Relaxed structures from a DFT study of RuCp2 adsorbed on a free monolayer of h-BN

They can include metastable forms and reference structures, such as a clean host or a free molecule. Learned potentials proposed many of the starting structures, and made any amorphous part.

A slab (B25C10H10N25Ru), relaxed in r2SCAN+rVV10 with the first atom held:
71
Lattice="12.5026 0 0 -6.2513 10.8276 0 0 0 21" pbc="T T F"
B 0 1.444 5.028
N 1.25 0.722 5.039
N 3.75 0.722 5.045
N 6.251 0.722 5.043
N 8.751 0.722 5.029
N 11.251 0.723 5.03
B 2.5 1.444 5.042
B 5 1.444 5.044
B 7.501 1.444 5.033
B 10.001 1.444 5.013
N -0.001 2.888 5.01
N 2.5 2.888 5.039
N 5 2.888 5.04
N 7.501 2.888 5.023
N 10.002 2.887 4.989
B -1.251 3.609 4.992
B 1.25 3.609 5.026
B 3.75 3.61 5.042
B 6.25 3.61 5.028
B 8.753 3.61 4.999
N -1.25 5.053 4.984
N 1.249 5.053 5.027
N 3.75 5.053 5.042
N 6.251 5.053 5.024
N 8.751 5.053 4.988
B -2.501 5.774 4.993
B -0.001 5.776 5.007
B 2.5 5.775 5.039
B 5 5.775 5.039
B 7.501 5.775 5.011
N -2.501 7.218 5.012
N -0.001 7.219 5.023
N 2.5 7.219 5.042
N 5 7.219 5.041
N 7.501 7.219 5.019
B -3.752 7.941 5.02
B -1.251 7.941 5.025
B 1.25 7.941 5.037
B 3.75 7.94 5.045
B 6.251 7.94 5.037
N -3.751 9.384 5.035
N -1.251 9.384 5.038
N 1.25 9.384 5.043
N 3.75 9.384 5.044
N 6.251 9.384 5.041
B -5.002 10.106 5.04
B -2.501 10.106 5.04
B -0.001 10.106 5.042
B 2.5 10.106 5.04
B 5.001 10.106 5.041
H -3.354 6.476 7.524
H 10.885 2.267 7.608
H 7.74 4.164 7.572
H -0.209 4.574 7.583
C 8.084 4.72 8.43
C 8.828 5.941 8.405
C -1.306 2.832 8.473
C -0.562 4.052 8.46
Ru -2.494 4.405 9.409
C 10.944 2.485 9.835
C 7.865 4.366 9.796
C -0.355 4.457 9.814
C -3.434 6.339 9.755
H 7.329 3.498 10.148
H 0.179 5.338 10.137
H -2.902 7.223 10.069
H 10.408 1.613 10.178
C 8.473 5.366 10.615
C -0.971 3.489 10.664
H -0.986 3.51 11.742
H 8.478 5.386 11.694

A slab (B25C10H10N25Ru), relaxed in r2SCAN+rVV10 with the first atom held:
71
Lattice="12.5026 0 0 -6.2513 10.8276 0 0 0 21" pbc="T T F"
B 0 1.444 5.028
N 1.25 9.385 4.944
N 1.251 0.722 5.031
N 3.751 0.722 5.021
N 6.251 0.723 4.985
N 8.752 0.723 4.983
N 11.252 0.722 5.019
B 2.501 1.444 5.03
B 5.003 1.444 5.012
B 7.502 1.443 4.996
B 10.001 1.444 5.008
N 0 2.888 5.032
N 2.501 2.888 5.035
N 5.001 2.888 5.029
N 7.502 2.888 5.023
N 10.002 2.888 5.026
B -1.25 3.61 5.031
B 1.251 3.61 5.033
B 3.751 3.61 5.033
B 6.252 3.61 5.03
B 8.752 3.61 5.029
N -1.25 5.054 5.031
N 1.25 5.054 5.026
N 3.751 5.054 5.033
N 6.252 5.054 5.039
N 8.752 5.054 5.037
B -2.5 5.776 5.032
B 0 5.777 5.017
B 2.501 5.777 5.018
B 5.001 5.776 5.033
B 7.502 5.775 5.038
N -2.5 7.219 5.027
N 0 7.219 4.995
N 2.501 7.219 4.994
N 5.001 7.219 5.027
N 7.502 7.219 5.038
B -3.75 7.941 5.031
B -1.249 7.942 5.003
B 1.251 7.944 4.981
B 3.75 7.942 5.001
B 6.251 7.941 5.031
N -3.75 9.384 5.028
N -1.25 9.385 4.99
N 3.751 9.385 4.987
N 6.251 9.384 5.027
B -5.001 10.106 5.029
B -2.499 10.106 5.013
B 0.002 10.105 4.977
B 2.499 10.105 4.975
B 5 10.106 5.01
H 7.089 0.903 8.196
H 0.336 7.394 8.238
H 2.981 7.927 8.183
C 0.785 8.375 8.231
C 2.186 8.658 8.202
C 0.084 9.62 8.236
H -0.988 9.745 8.247
C 2.351 10.078 8.189
H 3.291 10.607 8.156
C 1.051 10.672 8.21
Ru 1.327 9.493 10.018
H 7.139 0.92 11.827
H 3.066 7.967 11.804
C 0.867 8.394 11.841
C 2.265 8.69 11.812
C 0.154 9.632 11.848
C 2.415 10.11 11.801
H 3.35 10.649 11.784
C 1.111 10.692 11.824
H 0.428 7.409 11.86
H -0.918 9.745 11.874
